Relaxed surfaces of Ba6Ti4O15 (P4/nmm)

Miller indices refer to the conventional cell with roughly a = 5.6 Å, c = 22.5 Å. A slab's termination, or an adsorbate's site, needn't be the most stable one. Unless it was free, the lattice is the bulk crystal's, which may come from another functional.

A (001) slab with Ba2Ti4O23 beyond the crystal's formula (Ba44O128Ti32), relaxed in r2SCAN+rVV10:
204
Lattice="5.604 0 0 0 11.2079 0 0 0 62.2256" pbc="T T F"
O 4.139 0.56 8.987
O 4.139 2.372 9.025
O 3.373 7 9.039
O 5.213 7.048 9.041
O 3.166 8.146 9.448
O 3.023 0.336 9.461
O 3.013 2.572 9.508
O 5.36 8.203 9.454
Ba 1.495 1.377 11.784
Ba 4.253 4.165 11.815
Ba 1.459 7.002 11.79
Ba 4.254 9.765 11.757
O 4.331 1.365 11.93
O 1.442 4.207 11.897
O 4.274 6.933 11.929
O 1.449 9.804 11.906
Ti 4.282 1.359 13.737
Ti 1.457 4.177 13.733
Ti 4.264 6.969 13.737
Ti 1.459 9.783 13.731
O 0.074 2.787 13.84
O 2.872 2.782 13.803
O 2.867 5.576 13.838
O 0.07 8.381 13.82
O 2.867 8.383 13.81
O 2.874 11.187 13.822
O 0.068 5.579 13.852
O 0.074 11.181 13.859
Ba 1.474 1.368 15.843
Ba 4.268 4.163 15.845
Ba 1.467 6.969 15.842
Ba 4.269 9.772 15.84
O 4.27 1.388 15.94
O 1.474 4.183 15.943
O 4.267 6.993 15.935
O 1.475 9.786 15.941
Ti 4.272 1.327 17.816
Ti 1.469 4.127 17.833
Ti 4.269 6.932 17.803
Ti 1.469 9.732 17.829
O 0.061 0.005 17.903
O 2.881 0.005 17.906
O 0.075 2.804 17.907
O 2.865 2.804 17.909
O 0.058 5.612 17.902
O 2.881 5.613 17.905
O 0.074 8.409 17.905
O 2.866 8.408 17.909
Ba 1.47 1.364 19.89
O 1.469 4.2 19.943
Ba 4.271 4.164 19.887
Ba 1.469 6.968 19.884
O 1.469 9.798 19.946
Ba 4.272 9.776 19.887
O 4.273 1.392 19.958
O 4.272 6.998 19.96
Ti 4.271 6.935 21.841
O 0.058 0.009 21.926
O 2.881 0.009 21.926
Ti 4.272 1.329 21.874
O 0.075 2.808 21.924
O 2.865 2.808 21.924
Ti 1.469 4.13 21.909
O 0.055 5.618 21.929
O 2.884 5.618 21.928
O 0.072 8.409 21.93
O 2.868 8.409 21.929
Ti 1.469 9.733 21.908
Ba 1.47 1.371 23.91
O 1.47 4.199 23.901
Ba 4.272 4.17 23.906
Ba 1.47 6.975 23.905
O 1.47 9.797 23.906
Ba 4.272 9.782 23.908
O 4.272 1.392 23.955
O 4.272 6.997 23.992
Ti 4.272 1.361 25.95
O 0.069 2.792 25.94
O 2.87 2.792 25.94
Ti 4.272 6.964 25.903
O 0.062 11.205 25.942
O 2.878 11.205 25.942
Ti 1.47 4.16 25.993
O 0.06 5.602 25.951
O 2.879 5.602 25.951
O 0.068 8.395 25.952
O 2.871 8.395 25.953
Ti 1.47 9.766 25.994
Ba 1.47 1.378 27.836
Ba 4.272 4.189 27.835
Ba 1.47 6.98 27.834
Ba 4.272 9.774 27.835
O 1.47 4.186 27.871
O 1.47 9.802 27.877
O 4.272 1.389 27.975
O 4.272 6.991 28.057
O 1.47 1.365 30.387
O 4.271 4.172 30.386
O 1.47 7.012 30.383
O 4.271 9.808 30.385
Ba 4.272 6.987 30.787
Ba 4.272 1.389 30.867
Ba 1.47 4.194 31.44
Ba 1.47 9.79 31.391
O 4.272 4.158 31.85
O 1.471 7.002 31.847
O 4.272 9.825 31.849
O 1.471 1.377 31.851
O 1.47 4.19 34.185
O 1.47 9.79 34.241
Ba 1.47 1.401 34.4
O 4.272 1.38 34.352
Ba 4.272 4.2 34.399
Ba 1.47 6.994 34.398
O 4.272 6.992 34.361
Ba 4.272 9.801 34.398
Ti 4.272 1.412 36.237
Ti 4.272 7.017 36.238
O 0.069 2.785 36.28
O 2.871 2.785 36.28
Ti 1.47 4.214 36.326
O 0.076 5.579 36.283
O 2.863 5.579 36.283
O 0.068 8.388 36.291
O 2.872 8.388 36.291
Ti 1.47 9.817 36.295
O 0.075 11.184 36.287
O 2.864 11.184 36.287
O 1.47 4.183 38.242
Ba 1.47 1.398 38.325
O 4.272 1.382 38.325
Ba 4.272 4.204 38.327
Ba 1.47 7.008 38.327
O 4.272 6.981 38.333
O 1.47 9.788 38.264
Ba 4.272 9.809 38.323
Ti 4.272 1.445 40.325
O 0.065 2.771 40.303
O 2.874 2.771 40.303
O 0.081 5.563 40.305
O 2.858 5.563 40.305
Ti 4.272 7.048 40.322
O 0.064 8.373 40.307
O 2.876 8.373 40.307
O 0.079 11.17 40.305
O 2.86 11.17 40.305
Ti 1.47 4.244 40.391
Ti 1.47 9.849 40.37
Ba 1.47 1.405 42.348
O 4.272 1.382 42.286
O 1.47 4.182 42.271
Ba 4.272 4.212 42.35
Ba 1.47 7.014 42.348
O 4.272 6.982 42.292
O 1.47 9.787 42.27
Ba 4.272 9.815 42.345
O 0.063 2.773 44.328
O 2.876 2.773 44.328
O 0.079 5.57 44.33
O 2.86 5.57 44.329
O 0.063 8.377 44.327
O 2.876 8.377 44.328
O 0.077 11.175 44.328
O 2.861 11.175 44.327
Ti 4.272 1.447 44.402
Ti 1.47 4.247 44.437
Ti 4.272 7.051 44.399
Ti 1.47 9.852 44.429
O 4.272 1.389 46.29
O 1.47 4.191 46.298
O 4.272 6.993 46.291
O 1.47 9.796 46.295
Ba 1.47 1.409 46.401
Ba 4.272 4.212 46.397
Ba 1.47 7.015 46.4
Ba 4.272 9.815 46.395
O 0.072 2.797 48.401
O 2.871 2.798 48.41
O 0.072 5.595 48.409
O 2.865 5.596 48.401
O 0.072 8.402 48.4
O 2.871 8.402 48.409
O 0.072 11.199 48.409
O 2.865 11.201 48.4
Ti 4.271 1.412 48.49
Ti 1.469 4.214 48.52
Ti 4.271 7.016 48.488
Ti 1.469 9.818 48.518
O 4.272 1.396 50.3
O 1.47 4.199 50.34
O 4.272 7 50.299
O 1.47 9.803 50.338
Ba 1.47 1.405 50.502
Ba 4.271 4.208 50.457
Ba 1.47 7.01 50.5
Ba 4.271 9.811 50.456
O 3.097 0.101 52.745
O 5.435 2.698 52.744
O 3.099 5.706 52.745
O 5.436 8.304 52.744
O 4.249 0.54 52.988
O 4.282 2.259 52.985
O 4.251 6.146 52.987
O 4.284 7.865 52.984

A (001) slab with Ba2Ti4O23 beyond the crystal's formula (Ba44O128Ti32, net moment 10.8 μB), relaxed in r2SCAN+rVV10:
204
Lattice="5.604 0 0 0 11.2079 0 0 0 62.2256" pbc="T T F"
O 4.406 0.424 8.958
O 5.567 7.159 8.956
O 4.032 2.935 9.107
O 2.827 7.099 9.115
O 3.256 0.214 9.282
O 5.568 8.332 9.263
O 2.851 8.298 9.444
O 2.858 2.736 9.466
Ba 1.499 1.398 11.833
Ba 4.275 4.173 11.841
Ba 4.272 9.764 11.84
O 4.316 1.374 11.924
O 1.457 4.223 11.93
Ba 1.501 6.986 11.851
O 4.315 6.98 11.927
O 1.459 9.837 11.923
O 2.888 0.003 13.835
Ti 4.295 1.361 13.755
O 0.085 2.801 13.839
O 2.883 2.801 13.817
Ti 1.479 4.173 13.778
O 2.891 5.607 13.84
Ti 4.296 6.964 13.761
O 0.086 8.409 13.84
O 2.883 8.41 13.818
Ti 1.478 9.782 13.762
O 0.081 0 13.861
O 0.08 5.605 13.864
Ba 1.487 1.382 15.863
O 4.283 1.405 15.932
O 1.489 4.202 15.926
Ba 4.286 4.177 15.865
Ba 1.487 6.981 15.864
O 4.284 7.016 15.929
O 1.489 9.809 15.935
Ba 4.285 9.784 15.861
Ti 4.287 1.335 17.817
Ti 4.287 6.94 17.814
Ti 1.485 9.74 17.843
O 0.073 0.027 17.902
O 2.898 0.027 17.905
O 0.091 2.824 17.901
O 2.88 2.824 17.904
Ti 1.485 4.133 17.864
O 0.071 5.634 17.896
O 2.9 5.634 17.899
O 0.092 8.431 17.904
O 2.879 8.431 17.907
Ba 1.485 1.379 19.89
O 1.485 4.217 19.909
Ba 4.287 4.181 19.889
Ba 1.485 6.982 19.887
O 1.485 9.82 19.937
Ba 4.287 9.787 19.887
O 4.288 1.41 19.952
O 4.288 7.018 19.95
Ti 4.288 6.945 21.844
O 0.072 0.032 21.924
O 2.899 0.032 21.924
Ti 4.287 1.34 21.852
O 0.091 2.827 21.916
O 2.881 2.827 21.916
Ti 1.485 4.14 21.927
O 0.071 5.637 21.917
O 2.9 5.638 21.917
O 0.09 8.431 21.924
O 2.881 8.431 21.924
Ti 1.485 9.744 21.906
Ba 1.486 1.384 23.902
O 1.486 4.216 23.878
Ba 4.287 4.189 23.9
Ba 1.486 6.993 23.899
O 1.486 9.817 23.908
Ba 4.287 9.795 23.901
O 4.288 1.411 23.972
O 4.288 7.015 23.979
O 0.078 0.014 25.944
O 2.893 0.015 25.944
Ti 4.287 1.378 25.916
O 0.087 2.812 25.936
O 2.885 2.812 25.936
O 0.078 5.618 25.938
O 2.894 5.618 25.938
Ti 4.287 6.977 25.905
O 0.087 8.414 25.945
O 2.885 8.414 25.946
Ti 1.485 4.177 25.997
Ti 1.485 9.78 25.987
Ba 1.486 1.394 27.82
Ba 4.288 4.198 27.826
Ba 1.486 6.996 27.821
Ba 4.288 9.798 27.815
O 1.486 4.208 27.865
O 1.486 9.814 27.892
O 4.288 1.411 28.009
O 4.288 7.004 28.028
O 1.487 1.351 30.368
O 4.289 4.201 30.377
O 1.487 7.06 30.368
O 4.289 9.811 30.36
Ba 4.288 1.412 30.794
Ba 4.288 6.994 30.779
Ba 1.487 9.807 31.233
Ba 1.487 4.204 31.452
O 1.487 1.367 31.832
O 4.289 4.195 31.841
O 1.487 7.041 31.832
O 4.289 9.816 31.825
O 1.487 4.199 34.129
O 1.487 9.8 34.294
Ba 1.487 1.435 34.384
O 4.289 1.376 34.358
Ba 4.289 4.208 34.392
Ba 1.487 6.982 34.385
O 4.289 7.013 34.358
Ba 4.289 9.815 34.377
Ti 4.289 1.425 36.231
Ti 4.289 7.032 36.226
Ti 1.487 9.83 36.221
O 0.085 2.791 36.274
O 2.888 2.791 36.274
Ti 1.487 4.228 36.348
O 0.093 5.588 36.274
O 2.88 5.588 36.274
O 0.086 8.398 36.297
O 2.887 8.398 36.297
O 0.096 11.186 36.295
O 2.878 11.186 36.295
O 1.487 4.192 38.226
Ba 1.487 1.407 38.319
O 4.289 1.387 38.338
Ba 4.289 4.216 38.33
Ba 1.487 7.022 38.325
O 4.289 6.99 38.346
O 1.487 9.793 38.346
Ba 4.289 9.821 38.314
Ti 4.289 1.463 40.304
O 0.082 2.775 40.302
O 2.892 2.775 40.302
O 0.1 5.564 40.306
O 2.873 5.564 40.306
Ti 4.289 7.066 40.297
O 0.076 8.372 40.327
O 2.898 8.372 40.327
Ti 1.487 9.868 40.291
O 0.097 11.176 40.323
O 2.877 11.176 40.323
Ti 1.487 4.26 40.406
Ba 1.487 1.409 42.33
O 4.289 1.392 42.313
O 1.487 4.187 42.276
Ba 4.289 4.222 42.341
Ba 1.487 7.032 42.335
O 4.289 6.979 42.328
O 1.487 9.791 42.336
Ba 4.289 9.826 42.324
O 0.08 2.775 44.323
O 2.893 2.775 44.323
O 0.1 5.566 44.328
O 2.873 5.566 44.328
Ti 4.29 7.069 44.349
O 0.075 8.373 44.333
O 2.899 8.373 44.334
Ti 1.489 9.873 44.343
O 0.095 11.18 44.33
O 2.879 11.18 44.33
Ti 4.29 1.467 44.359
Ti 1.488 4.264 44.419
Ba 1.488 1.41 46.343
O 4.289 1.399 46.302
O 1.486 4.19 46.301
Ba 1.488 7.031 46.344
O 4.289 6.987 46.312
O 1.486 9.798 46.313
Ba 4.291 9.823 46.335
Ba 4.29 4.221 46.352
Ti 4.294 1.426 48.431
O 0.083 2.796 48.385
O 2.887 2.798 48.383
O 0.091 5.593 48.384
O 2.88 5.591 48.379
Ti 4.294 7.031 48.422
O 0.08 8.396 48.377
O 2.89 8.399 48.376
Ti 1.495 9.836 48.415
O 0.086 11.205 48.375
O 2.884 11.203 48.369
Ti 1.495 4.231 48.463
Ba 1.49 1.405 50.335
O 4.281 1.39 50.29
O 1.489 4.2 50.309
Ba 4.298 4.221 50.342
Ba 1.49 7.04 50.334
O 4.282 6.993 50.287
O 1.489 9.807 50.282
Ba 4.299 9.817 50.327
O 5.579 2.669 52.883
O 5.592 8.346 52.879
O 2.13 0.083 53.127
O 3.012 4.906 53.138
O 2.148 5.768 53.136
O 2.988 10.423 53.126
O 4.79 1.859 53.34
O 4.79 7.547 53.335

A (001) slab with Ba4Ti4O23 beyond the crystal's formula (Ba46O128Ti32), relaxed in r2SCAN+rVV10:
206
Lattice="5.604 0 0 0 11.2079 0 0 0 62.2256" pbc="T T F"
O 4.203 4.652 7.9
O 4.203 9.673 7.891
O 1.401 5.439 8.045
O 1.401 7.416 7.953
Ba 4.203 7.154 8.711
O 4.203 4.539 9.186
O 1.401 7.605 9.244
O 4.203 9.793 9.182
O 1.401 5.327 9.277
Ba 4.203 4.151 11.849
O 4.203 7.017 11.807
Ba 1.401 1.389 11.873
O 4.203 1.406 11.949
Ba 1.401 6.962 11.869
O 1.401 9.833 11.936
Ba 4.203 9.84 11.869
O 1.401 4.153 11.963
Ti 4.203 6.978 13.715
Ti 4.203 1.377 13.802
Ti 1.401 4.159 13.794
O 2.818 5.616 13.816
O 5.588 5.616 13.816
O 2.807 8.398 13.82
O 5.599 8.398 13.82
Ti 1.401 9.783 13.761
O 0.002 0.001 13.858
O 2.8 0.001 13.858
O 0.004 2.794 13.872
O 2.798 2.794 13.872
Ba 1.401 6.98 15.848
Ba 1.401 1.378 15.883
O 4.203 1.398 15.933
O 1.401 4.223 15.92
Ba 4.203 4.181 15.868
O 4.203 7.011 15.905
O 1.401 9.797 15.933
Ba 4.203 9.786 15.86
Ti 4.203 6.942 17.788
Ti 1.401 9.736 17.837
O 2.81 0.019 17.902
O 5.596 0.019 17.902
Ti 4.203 1.33 17.859
O 0.01 2.828 17.894
O 2.792 2.828 17.894
Ti 1.401 4.136 17.867
O 2.817 5.638 17.891
O 5.589 5.638 17.891
O 0.005 8.426 17.898
O 2.797 8.426 17.898
Ba 1.401 1.378 19.896
O 4.203 1.41 19.913
O 1.401 4.224 19.897
Ba 4.203 4.173 19.884
Ba 1.401 6.98 19.875
O 4.203 7.017 19.946
O 1.401 9.807 19.937
Ba 4.203 9.792 19.887
Ti 4.203 6.946 21.813
O 2.812 0.025 21.909
O 5.594 0.025 21.909
Ti 4.203 1.337 21.911
O 0.01 2.83 21.899
O 2.792 2.83 21.899
Ti 1.401 4.141 21.924
O 2.816 5.638 21.915
O 5.59 5.638 21.915
O 0.003 8.426 21.926
O 2.799 8.426 21.926
Ti 1.401 9.741 21.898
Ba 1.401 1.382 23.905
O 4.203 1.411 23.894
O 1.401 4.215 23.874
Ba 4.203 4.181 23.895
Ba 1.401 6.991 23.89
O 1.401 9.812 23.91
Ba 4.203 9.799 23.901
O 4.203 7.011 23.996
O 2.811 0.015 25.931
O 5.595 0.015 25.931
O 0 2.806 25.923
O 2.802 2.806 25.923
O 2.81 5.615 25.946
O 5.596 5.615 25.946
Ti 4.203 6.978 25.87
Ti 4.203 1.378 25.984
Ti 1.401 4.175 25.995
O 2.803 8.409 25.953
O 5.603 8.409 25.953
Ti 1.401 9.781 25.98
Ba 1.401 1.39 27.833
Ba 4.203 4.219 27.833
Ba 1.401 6.997 27.825
Ba 4.203 9.773 27.826
O 4.203 1.409 27.932
O 1.401 4.192 27.86
O 1.401 9.824 27.881
O 4.203 7.001 28.104
O 1.401 1.341 30.385
O 4.203 4.167 30.387
O 1.401 7.062 30.374
O 4.203 9.84 30.376
Ba 4.203 6.992 30.76
Ba 4.203 1.408 30.95
Ba 1.401 9.8 31.275
Ba 1.401 4.216 31.466
O 1.401 1.368 31.85
O 1.401 7.041 31.839
O 4.203 9.867 31.84
O 4.203 4.146 31.851
O 1.401 4.207 34.121
O 4.203 1.383 34.344
O 1.401 9.799 34.293
Ba 1.401 1.435 34.4
Ba 4.203 4.211 34.401
Ba 1.401 6.989 34.392
O 4.203 7.016 34.365
Ba 4.203 9.818 34.392
Ti 4.203 1.427 36.246
Ti 4.203 7.033 36.231
Ti 1.401 9.83 36.242
O 0.001 2.799 36.273
O 2.801 2.799 36.273
O 0.008 5.593 36.279
O 2.794 5.593 36.279
O 0 8.402 36.302
O 2.802 8.402 36.302
O 0.009 11.193 36.294
O 2.793 11.193 36.294
Ti 1.401 4.23 36.356
O 1.401 4.197 38.229
Ba 1.401 1.408 38.325
O 4.203 1.395 38.316
Ba 4.203 4.217 38.335
Ba 1.401 7.027 38.33
O 1.401 9.797 38.332
Ba 4.203 9.826 38.32
O 4.203 6.993 38.352
Ti 4.203 1.467 40.328
O 2.805 2.782 40.3
O 5.601 2.782 40.3
O 0.014 5.57 40.311
O 2.788 5.57 40.311
Ti 4.203 7.067 40.302
O 2.811 8.378 40.326
O 5.594 8.378 40.326
Ti 1.401 9.871 40.315
O 0.01 11.183 40.316
O 2.792 11.183 40.316
Ti 1.401 4.262 40.412
Ba 1.401 1.416 42.339
O 4.203 1.401 42.289
O 1.401 4.191 42.279
Ba 1.401 7.035 42.341
O 4.203 6.984 42.328
O 1.401 9.798 42.312
Ba 4.203 9.83 42.329
Ba 4.203 4.228 42.351
O 2.807 2.782 44.328
O 5.599 2.782 44.328
O 0.015 5.57 44.335
O 2.787 5.57 44.335
O 2.812 8.38 44.332
O 5.594 8.38 44.332
O 0.008 11.189 44.324
O 2.794 11.189 44.324
Ti 4.203 1.472 44.388
Ti 1.401 4.266 44.438
Ti 4.203 7.072 44.359
Ti 1.401 9.878 44.367
O 4.203 1.411 46.292
O 1.401 4.197 46.32
O 4.203 6.985 46.306
O 1.401 9.81 46.293
Ba 4.203 9.829 46.342
Ba 1.401 1.422 46.365
Ba 4.203 4.228 46.378
Ba 1.401 7.027 46.358
O 0.005 2.81 48.405
O 2.797 2.81 48.405
O 0.016 5.592 48.409
O 2.786 5.592 48.409
Ti 4.203 7.049 48.431
O 2.806 8.414 48.354
O 5.6 8.414 48.354
Ti 1.401 9.831 48.424
O 2.804 11.207 48.367
O 5.602 11.207 48.367
Ti 4.203 1.425 48.464
Ti 1.401 4.23 48.511
O 4.203 1.375 50.29
O 4.203 7.055 50.262
O 1.401 9.802 50.276
Ba 1.401 1.368 50.357
O 1.401 4.191 50.419
Ba 4.203 4.246 50.357
Ba 1.401 7.057 50.376
Ba 4.203 9.819 50.353
O 4.203 5.881 52.949
O 1.401 1.415 53.044
O 4.203 3.603 52.982
O 1.401 6.669 53.039
Ba 1.401 4.054 53.514
O 4.203 5.769 54.181
O 1.401 1.535 54.335
O 4.203 3.792 54.273
O 1.401 6.556 54.325

A (001) slab with Ba4Ti4O23 beyond the crystal's formula (Ba46O128Ti32, net moment 7.2 μB), relaxed in r2SCAN+rVV10:
206
Lattice="5.604 0 0 0 11.2079 0 0 0 62.2256" pbc="T T F"
O 4.203 4.56 7.855
O 4.203 9.595 7.862
O 1.401 7.66 8.019
O 1.401 5.485 8.091
Ba 4.203 7.104 8.875
O 4.203 4.323 9.105
O 4.203 9.824 9.119
O 1.401 5.412 9.328
O 1.401 7.779 9.32
O 4.203 7.009 11.758
Ba 1.401 1.4 11.895
Ba 4.203 4.137 11.897
Ba 1.401 6.971 11.911
O 1.401 9.845 11.938
Ba 4.203 9.85 11.895
O 4.203 1.401 11.96
O 1.401 4.166 11.968
Ti 4.203 6.976 13.738
Ti 4.203 1.372 13.836
Ti 1.401 4.153 13.823
O 2.826 5.625 13.814
O 5.58 5.625 13.814
O 2.81 8.402 13.809
O 5.595 8.402 13.809
Ti 1.401 9.791 13.768
O 0.003 0 13.864
O 2.799 0 13.864
O 0.004 2.799 13.871
O 2.798 2.799 13.871
Ba 1.401 1.383 15.897
O 4.203 1.398 15.908
O 1.401 4.233 15.89
Ba 4.203 4.177 15.881
Ba 1.401 6.979 15.854
O 4.203 7.018 15.881
O 1.401 9.792 15.925
Ba 4.203 9.791 15.869
Ti 4.203 6.941 17.785
Ti 1.401 9.736 17.83
O 2.808 0.018 17.892
O 5.598 0.018 17.892
Ti 4.203 1.327 17.889
O 0.011 2.832 17.878
O 2.791 2.832 17.878
Ti 1.401 4.132 17.891
O 2.82 5.646 17.877
O 5.586 5.646 17.877
O 0.005 8.429 17.892
O 2.797 8.429 17.892
Ba 1.401 1.377 19.899
O 4.203 1.411 19.873
O 1.401 4.229 19.862
Ba 4.203 4.171 19.883
Ba 1.401 6.98 19.869
O 4.203 7.019 19.935
O 1.401 9.806 19.937
Ba 4.203 9.794 19.885
Ti 4.203 6.944 21.801
O 2.813 0.027 21.902
O 5.593 0.027 21.902
Ti 4.203 1.335 21.937
O 0.011 2.833 21.884
O 2.791 2.833 21.884
Ti 1.401 4.138 21.94
O 2.816 5.64 21.905
O 5.59 5.64 21.905
O 0.003 8.427 21.924
O 2.799 8.427 21.924
Ti 1.401 9.739 21.883
Ba 1.401 1.377 23.906
O 4.203 1.415 23.868
O 1.401 4.214 23.859
Ba 4.203 4.181 23.894
Ba 1.401 6.993 23.883
O 1.401 9.814 23.921
Ba 4.203 9.798 23.896
O 4.203 7.007 23.996
O 2.814 0.02 25.93
O 5.592 0.02 25.93
O 0 2.808 25.921
O 2.802 2.808 25.921
O 2.809 5.613 25.945
O 5.597 5.613 25.945
Ti 4.203 6.975 25.86
Ti 4.203 1.376 26.006
Ti 1.401 4.173 26.005
O 2.804 8.408 25.952
O 5.602 8.408 25.952
Ti 1.401 9.777 25.965
Ba 1.401 1.382 27.837
Ba 4.203 4.226 27.837
Ba 1.401 7.002 27.822
Ba 4.203 9.765 27.823
O 4.203 1.412 27.928
O 1.401 4.189 27.862
O 1.401 9.827 27.881
O 4.203 6.998 28.118
O 1.401 1.337 30.388
O 4.203 4.161 30.39
O 1.401 7.064 30.372
O 4.203 9.846 30.373
Ba 4.203 6.99 30.755
Ba 4.203 1.409 30.989
Ba 1.401 9.799 31.237
Ba 1.401 4.218 31.47
O 1.401 7.047 31.836
O 4.203 9.87 31.837
O 1.401 1.362 31.853
O 4.203 4.144 31.854
O 1.401 4.21 34.108
O 4.203 1.381 34.344
O 1.401 9.796 34.298
Ba 1.401 1.443 34.402
Ba 4.203 4.206 34.403
Ba 1.401 6.982 34.389
O 4.203 7.019 34.363
Ba 4.203 9.826 34.389
Ti 4.203 7.035 36.221
Ti 1.401 9.832 36.219
Ti 4.203 1.431 36.26
O 0.002 2.799 36.274
O 2.8 2.799 36.274
O 0.007 5.595 36.28
O 2.795 5.595 36.28
O 0 8.4 36.305
O 2.802 8.4 36.305
O 0.012 11.188 36.296
O 2.79 11.188 36.296
Ti 1.401 4.233 36.366
O 1.401 4.201 38.23
Ba 1.401 1.41 38.329
O 4.203 1.394 38.305
Ba 4.203 4.215 38.342
Ba 1.401 7.027 38.332
Ba 4.203 9.831 38.319
O 4.203 6.994 38.367
O 1.401 9.793 38.358
Ti 4.203 1.469 40.343
O 2.805 2.781 40.302
O 5.601 2.781 40.302
O 0.014 5.568 40.321
O 2.788 5.568 40.321
Ti 4.203 7.07 40.286
O 2.813 8.375 40.342
O 5.593 8.375 40.342
Ti 1.401 9.873 40.288
O 0.011 11.181 40.324
O 2.791 11.181 40.324
Ti 1.401 4.264 40.425
Ba 1.401 1.414 42.341
O 4.203 1.402 42.288
O 1.401 4.189 42.29
Ba 1.401 7.037 42.343
Ba 4.203 9.831 42.327
Ba 4.203 4.228 42.357
O 4.203 6.979 42.364
O 1.401 9.797 42.352
O 2.807 2.779 44.334
O 5.599 2.779 44.334
O 0.018 5.562 44.349
O 2.784 5.562 44.349
Ti 4.203 7.076 44.335
O 2.813 8.376 44.348
O 5.593 8.376 44.348
Ti 1.401 9.881 44.337
O 0.006 11.19 44.334
O 2.796 11.19 44.334
Ti 4.203 1.472 44.395
Ti 1.401 4.267 44.44
O 4.203 1.416 46.301
O 1.401 4.19 46.344
Ba 1.401 7.031 46.345
O 4.203 6.974 46.336
O 1.401 9.81 46.317
Ba 4.203 9.825 46.329
Ba 1.401 1.417 46.356
Ba 4.203 4.229 46.371
O 2.805 0 48.361
O 5.601 0 48.361
O 0.008 2.806 48.416
O 2.794 2.806 48.416
O 0.024 5.583 48.412
O 2.778 5.583 48.412
Ti 4.203 7.055 48.403
O 2.806 8.409 48.354
O 5.6 8.409 48.354
Ti 1.401 9.836 48.39
Ti 4.203 1.417 48.458
Ti 1.401 4.232 48.488
Ba 1.401 1.358 50.331
O 4.203 1.362 50.288
Ba 4.203 4.237 50.315
O 4.203 7.042 50.257
Ba 1.401 7.071 50.329
O 1.401 9.807 50.265
Ba 4.203 9.807 50.331
O 1.401 4.199 50.467
O 4.203 3.429 52.906
O 4.203 5.796 52.898
O 1.401 1.384 53.107
O 1.401 6.885 53.12
Ba 1.401 4.104 53.351
O 4.203 5.723 54.135
O 4.203 3.548 54.207
O 1.401 1.613 54.363
O 1.401 6.648 54.371
